Relaxed surfaces of CsTe4Rh28 (P4/mmm)

Miller indices refer to the conventional cell with roughly a = 5.4 Å, c = 20.4 Å. A slab's termination, or an adsorbate's site, needn't be the most stable one. Unless it was free, the lattice is the bulk crystal's, which may come from another functional.

A (001) slab (1 Cs, 28 Rh and 4 Te atoms), relaxed in r2SCAN with the first 20 atoms held:
33
Lattice="5.4288 0 0 0 5.4288 0 0 0 33.9946" pbc="T T F"
Rh 1.357 1.357 12.761
Rh 4.072 1.357 12.761
Rh 1.357 4.072 12.761
Rh 4.072 4.072 12.761
Rh 2.714 0 14.642
Rh 0 2.714 14.642
Rh 0 0 14.662
Rh 2.714 2.714 14.66
Rh 1.357 1.357 16.52
Rh 4.071 1.357 16.52
Rh 1.357 4.071 16.52
Rh 4.071 4.071 16.52
Rh 0 0 18.409
Rh 2.714 0 18.409
Rh 0 2.714 18.409
Rh 2.714 2.714 18.409
Rh 1.357 1.357 20.298
Rh 4.071 1.357 20.298
Rh 1.357 4.071 20.298
Rh 4.071 4.071 20.298
Cs 0 0 8.511
Te 2.714 0 11.013
Te 0 2.714 11.013
Rh 0 0 22.17
Rh 2.714 0 22.166
Rh 0 2.714 22.166
Rh 2.714 2.714 22.17
Rh 1.357 1.357 24.054
Rh 4.072 1.357 24.054
Rh 1.357 4.072 24.054
Rh 4.072 4.072 24.054
Te 2.714 0 25.806
Te 0 2.714 25.806
